Relaxed structures: P31c Ge3N4(10-10) on I-42d CuInSe2(110)

2 cells of Ge3N4(10-10) on 2 of CuInSe2(110), with [1-210] along [1-10]; the film is strained by −0.3% and −2.2% in the plane and +0.9% along its normal. The learned potential PET-MAD placed the film on the substrate, for up to three pairs of terminations. DFT then relaxed up to 6 Å on each side of the interface, with the rest of the substrate held and the rest of the film rigid, and the same atoms of each slab alone.

The interface (22 Cu, 72 Ge, 22 In, 96 N and 44 Se atoms), relaxed in r2SCAN+rVV10:
256
Lattice="4.7131 6.689 0 -9.4933 6.689 0 0 0 57.6" pbc="T T F"
Se -6.941 7.616 7.261
Se 0.162 7.616 7.261
Se -2.388 4.078 7.428
Se -4.778 10.767 7.428
In -9.012 6.515 8.132
In -1.908 6.515 8.132
Cu -6.826 9.763 8.149
Cu 0.277 9.763 8.149
Cu -6.184 6.815 9.37
Cu 0.919 6.815 9.37
Se -5.91 4.343 9.473
Se 1.193 4.343 9.473
In -1.187 3.265 9.575
In -3.577 9.954 9.575
Se -3.761 7.378 9.705
Se 3.342 7.378 9.705
Se -7.209 7.451 11.474
Se -0.106 7.451 11.474
In -4.744 3.377 11.597
In 2.359 3.377 11.597
Cu -2.399 6.683 11.581
Cu 4.705 6.683 11.581
Se -2.302 4.273 11.731
Se -4.692 10.962 11.731
Se -1.115 0.937 13.522
Se -3.506 7.626 13.522
Cu -1.195 3.345 13.645
In -5.942 6.689 13.645
In 1.161 6.689 13.645
Cu -3.585 10.034 13.645
Se 1.099 4.08 13.769
Se -1.291 10.769 13.769
Se -2.453 4.08 15.568
Se -4.843 10.769 15.568
In 0 0 15.691
Cu -4.747 3.344 15.691
Cu 2.357 3.344 15.691
In -2.39 6.689 15.691
Se -7.057 7.626 15.815
Se 0.046 7.626 15.815
Se -5.862 4.282 17.613
Se 1.241 4.282 17.613
In -1.195 3.345 17.737
Cu -5.942 6.689 17.737
Cu 1.161 6.689 17.737
In -3.585 10.034 17.737
Se -3.648 7.424 17.86
Se 3.455 7.424 17.86
Se -7.199 7.424 19.659
Se -0.096 7.424 19.659
Cu 0 0 19.782
In -4.747 3.344 19.782
In 2.357 3.344 19.782
Cu -2.39 6.689 19.782
Se -2.31 4.282 19.906
Se -4.701 10.971 19.906
Se -1.115 0.937 21.705
Se -3.506 7.626 21.705
Cu -1.195 3.345 21.828
In -5.942 6.689 21.828
In 1.161 6.689 21.828
Cu -3.585 10.034 21.828
Se 1.099 4.08 21.952
Se -1.291 10.769 21.952
Se -2.537 4.079 23.697
Cu -7.034 10.016 23.814
Se -4.754 10.776 23.768
In -2.394 6.663 23.856
In 4.635 6.708 23.939
Se -0.013 7.711 23.94
Cu -4.845 3.449 24.039
Se -7.102 7.624 23.97
Se 1.037 4.354 25.469
Cu 1.138 6.732 25.848
In -3.275 10.002 25.829
In -1.353 3.282 25.877
Cu -6.123 6.565 25.86
Se -3.753 7.435 25.975
Se 3.416 7.402 26.113
Se -5.625 4.296 26.246
In -7.237 9.813 27.332
Cu -2.135 6.528 27.459
Se -4.879 11.11 27.54
Se -0.124 7.752 27.591
Se -7.099 7.333 27.942
Se -2.032 4.287 28.165
In -4.538 4.218 28.936
Cu -8.877 7.49 29.425
Ge -4.381 10.183 29.649
Ge 0.415 6.827 29.656
Ge 1.837 3.67 29.774
Ge -2.85 7.018 29.869
N -3.197 8.779 29.969
N 1.464 5.409 30.218
N -4.13 5.833 30.31
N 0.646 2.385 30.417
N -1.177 6.731 30.549
N 1.645 7.981 30.507
N -5.95 10.071 30.534
N -3.129 11.286 30.52
N 4.312 6.492 30.605
N -0.449 9.889 30.658
Ge 2.607 6.546 31.147
Ge -2.152 9.851 31.128
Ge 0.779 9.04 31.699
Ge -3.981 12.378 31.724
Ge -4.019 5.373 32.128
Ge 0.753 2.04 32.225
Ge -1.073 6.559 32.371
Ge -5.829 9.903 32.353
N -3.138 3.785 32.504
N -7.906 7.106 32.562
N -2.836 6.622 32.842
N 1.938 3.273 32.926
N 2.365 6.236 32.946
N -5.151 8.322 32.928
N -2.401 9.555 32.926
N -0.399 4.992 32.959
N -0.035 7.943 32.954
N -4.777 11.267 32.961
N -5.583 5.425 33.117
N -0.833 2.096 33.163
Ge -1.612 3.735 33.513
Ge 1.326 4.859 33.547
Ge -6.352 7.064 33.514
Ge -3.438 8.181 33.544
Ge 3.136 7.4 34.11
Ge -1.615 10.735 34.093
Ge 0.149 8.208 34.738
Ge -4.601 11.553 34.739
N 4.25 6.502 35.215
N 1.893 8.191 35.193
N -0.496 9.846 35.215
N -2.854 11.535 35.193
N -1.765 4.146 35.305
N -6.511 7.491 35.305
N 1.19 4.904 35.373
N -3.556 8.248 35.373
N -0.868 7.033 35.696
N -5.615 10.378 35.696
Ge -0.495 5.275 35.997
Ge -5.242 8.619 35.997
Ge -2.262 2.767 36.407
Ge -7.008 6.112 36.407
Ge 2.467 4.44 36.594
Ge -2.28 7.785 36.594
Ge 4.237 6.947 37.002
Ge -0.51 10.292 37.002
N -0.85 2.016 37.305
N -5.597 5.36 37.305
N -3.541 3.23 37.628
N -8.287 6.575 37.628
N 2.964 5.821 37.694
N -1.783 9.165 37.694
N 1.909 3.174 37.807
N -0.482 4.828 37.784
N -2.837 6.518 37.807
N -5.228 8.173 37.784
Ge 0.162 3.189 38.279
Ge -4.585 6.533 38.279
Ge -1.59 5.737 38.893
Ge -6.337 9.082 38.893
Ge -3.382 3.196 39.455
Ge 3.148 5.41 39.476
Ge -8.129 6.541 39.455
Ge -1.599 8.754 39.476
N -0.794 7.132 39.765
N -5.541 10.476 39.765
N -0.038 2.94 40.086
N -2.411 4.614 40.085
N -4.784 6.284 40.086
N 4.358 6.657 40.063
N -7.158 7.958 40.085
N 1.986 8.33 40.108
N -0.388 10.001 40.063
N -2.76 11.674 40.108
N 1.578 5.459 40.407
N -3.169 8.803 40.407
Ge -1.008 1.523 40.717
Ge -5.755 4.868 40.717
Ge 0.776 7.083 40.694
Ge -3.971 10.427 40.694
Ge 0.782 4.064 41.278
Ge -3.964 7.408 41.278
Ge -2.211 4.861 41.893
Ge -6.958 8.206 41.893
N 1.894 3.157 42.386
N -0.464 4.846 42.364
N -2.853 6.502 42.386
N -5.21 8.191 42.364
N -1.166 1.559 42.544
N -5.913 4.904 42.544
N 0.592 7.491 42.476
N -4.155 10.835 42.476
N -3.224 3.689 42.867
N -7.971 7.033 42.867
Ge 1.861 8.619 43.168
Ge -2.885 11.964 43.168
Ge 0.095 6.112 43.578
Ge -4.652 9.456 43.578
Ge 0.11 1.095 43.765
Ge -4.636 4.44 43.765
Ge 1.88 3.603 44.173
Ge -2.867 6.947 44.173
N 1.506 5.36 44.476
N -3.24 8.705 44.476
N -1.184 6.575 44.799
N -5.931 9.919 44.799
N 0.607 2.476 44.865
N -4.139 5.821 44.865
N 4.266 6.518 44.978
N 1.875 8.173 44.955
N -0.481 9.863 44.978
N -2.872 11.517 44.955
Ge 2.53 6.547 45.416
Ge -2.217 9.891 45.416
Ge 0.76 9.09 46.065
Ge -3.987 12.435 46.065
Ge -1.051 6.553 46.631
Ge -5.797 9.898 46.631
Ge 0.746 2.076 46.686
Ge -4.001 5.42 46.686
N -3.233 3.774 47.029
N -7.98 7.119 47.029
N 1.96 3.363 47.167
N 2.342 6.305 47.192
N -2.787 6.708 47.167
N -0.091 7.979 47.227
N -2.404 9.65 47.192
N -4.838 11.324 47.227
N -0.464 5.143 47.623
N -5.211 8.487 47.623
N -0.756 2.164 47.698
Ge 1.332 4.924 47.745
N -5.503 5.509 47.698
Ge -3.414 8.268 47.745
Ge -2.063 3.358 48.435
Ge -6.81 6.703 48.435
Ge 3.143 7.404 48.434
Ge -1.604 10.748 48.434
Ge 0.249 8.299 49.015
Ge -4.497 11.643 49.015
N 1.966 8.479 49.287
N -2.781 11.823 49.287
N 1.157 4.999 49.64
Ge -0.696 5.403 49.585
N -3.59 8.343 49.64
Ge -5.443 8.748 49.585
N 3.919 6.327 49.684
N -0.827 9.672 49.684
N -2.047 4.385 49.9
N -6.793 7.73 49.9
N -0.698 7.133 50.139
N -5.445 10.477 50.139
Ge 2.769 5.068 50.375
Ge -1.977 8.412 50.375

The strained slab of P31c Ge3N4(10-10) alone (72 Ge and 96 N atoms), relaxed in r2SCAN+rVV10:
168
Lattice="4.7131 6.689 0 -9.4933 6.689 0 0 0 33.6" pbc="T T F"
Ge 0.371 6.741 6.607
Ge -4.376 10.085 6.606
N 1.655 5.487 6.747
N -3.092 8.831 6.747
N 0.284 2.738 6.961
N -4.463 6.083 6.961
N -1.26 6.67 7.227
N 1.531 8.008 7.209
N -6.007 10.015 7.227
N -3.216 11.352 7.209
Ge 1.631 3.755 7.291
Ge -3.116 7.099 7.291
N 4.34 6.826 7.569
N -0.406 10.171 7.569
Ge 2.63 6.643 7.864
Ge -2.116 9.987 7.864
Ge 0.282 1.718 8.434
Ge -4.464 5.062 8.434
Ge 0.761 9.104 8.448
Ge -3.986 12.449 8.448
Ge -1.074 6.624 9.131
Ge -5.82 9.968 9.131
N 1.879 3.505 9.245
N -3.159 3.871 9.18
N -2.868 6.849 9.245
N -7.906 7.215 9.18
N 2.279 6.321 9.647
N -2.468 9.665 9.647
N -0.442 5.065 9.711
N -0.042 7.996 9.681
N -5.189 8.409 9.711
N -4.789 11.341 9.681
N -0.909 2.124 9.82
N -5.656 5.469 9.821
Ge -1.657 3.776 10.192
Ge 1.295 4.913 10.248
Ge -6.403 7.121 10.192
Ge -3.451 8.257 10.248
Ge 3.111 7.445 10.812
Ge -1.635 10.79 10.812
Ge 0.131 8.242 11.46
Ge -4.615 11.586 11.46
N 4.226 6.526 11.92
N 1.869 8.215 11.899
N -0.521 9.87 11.92
N -2.878 11.56 11.899
N -1.789 4.171 12.01
N -6.536 7.515 12.01
N 1.166 4.928 12.079
N -3.581 8.273 12.079
N -0.892 7.058 12.402
N -5.639 10.402 12.402
Ge -0.52 5.299 12.703
Ge -5.266 8.644 12.703
Ge -2.286 2.792 13.113
Ge -7.033 6.136 13.113
Ge 2.443 4.465 13.299
Ge -2.304 7.809 13.299
Ge 4.212 6.972 13.707
Ge -0.534 10.316 13.707
N -0.875 2.04 14.01
N -5.621 5.385 14.01
N -3.565 3.255 14.334
N -8.311 6.599 14.334
N 2.939 5.845 14.399
N -1.807 9.19 14.399
N 1.885 3.198 14.512
N -0.506 4.853 14.489
N -2.861 6.543 14.512
N -5.253 8.197 14.489
Ge 0.137 3.213 14.984
Ge -4.609 6.558 14.984
Ge -1.614 5.762 15.599
Ge -6.361 9.106 15.599
Ge -3.407 3.221 16.16
Ge 3.123 5.434 16.181
Ge -8.153 6.565 16.16
Ge -1.623 8.778 16.181
N -0.819 7.156 16.47
N -5.565 10.501 16.47
N -0.062 2.964 16.791
N -2.435 4.638 16.791
N -4.809 6.309 16.791
N 4.334 6.681 16.769
N -7.182 7.983 16.791
N 1.962 8.354 16.813
N -0.413 10.026 16.769
N -2.785 11.699 16.813
N 1.554 5.483 17.112
N -3.193 8.828 17.112
Ge -1.032 1.548 17.423
Ge -5.779 4.892 17.423
Ge 0.751 7.107 17.4
Ge -3.995 10.452 17.4
Ge 0.758 4.088 17.983
Ge -3.989 7.433 17.983
Ge -2.235 4.886 18.599
Ge -6.982 8.23 18.599
N 1.869 3.182 19.092
N -0.488 4.871 19.07
N -2.877 6.526 19.092
N -5.234 8.215 19.07
N -1.191 1.584 19.25
N -5.937 4.928 19.25
N 0.567 7.515 19.182
N -4.179 10.86 19.182
N -3.249 3.713 19.573
N -7.995 7.058 19.573
Ge 1.837 8.644 19.874
Ge -2.91 11.988 19.874
Ge 0.07 6.136 20.284
Ge -4.676 9.481 20.284
Ge 0.086 1.12 20.471
Ge -4.66 4.465 20.471
Ge 1.856 3.627 20.879
Ge -2.891 6.972 20.879
N 1.482 5.385 21.182
N -3.265 8.729 21.182
N -1.208 6.599 21.505
N -5.955 9.944 21.505
N 0.583 2.501 21.57
N -4.164 5.845 21.57
N 4.242 6.543 21.684
N 1.851 8.197 21.661
N -0.505 9.887 21.684
N -2.896 11.542 21.661
Ge 2.505 6.571 22.122
Ge -2.241 9.916 22.122
Ge 0.735 9.114 22.77
Ge -4.011 12.459 22.77
Ge -1.075 6.578 23.336
Ge -5.822 9.922 23.336
Ge 0.722 2.1 23.392
Ge -4.025 5.445 23.392
N -3.258 3.798 23.734
N -8.004 7.143 23.734
N 1.935 3.388 23.872
N 2.318 6.33 23.898
N -2.811 6.732 23.872
N -0.115 8.004 23.932
N -2.429 9.674 23.898
N -4.862 11.348 23.932
N -0.488 5.167 24.329
N -5.235 8.512 24.329
N -0.781 2.189 24.404
N -5.527 5.533 24.404
Ge 1.308 4.948 24.451
Ge -3.439 8.293 24.451
Ge -2.087 3.383 25.14
Ge -6.834 6.727 25.14
Ge 3.119 7.428 25.14
Ge -1.628 10.773 25.14
Ge 0.225 8.323 25.721
Ge -4.522 11.668 25.721
N 1.942 8.504 25.992
N -2.805 11.848 25.992
N 1.133 5.023 26.346
Ge -0.721 5.428 26.29
N -3.614 8.368 26.346
Ge -5.467 8.773 26.29
N 3.895 6.352 26.389
N -0.852 9.696 26.389
N -2.071 4.41 26.605
N -6.818 7.754 26.605
N -0.722 7.157 26.845
N -5.469 10.502 26.845
Ge 2.745 5.093 27.081
Ge -2.002 8.437 27.081
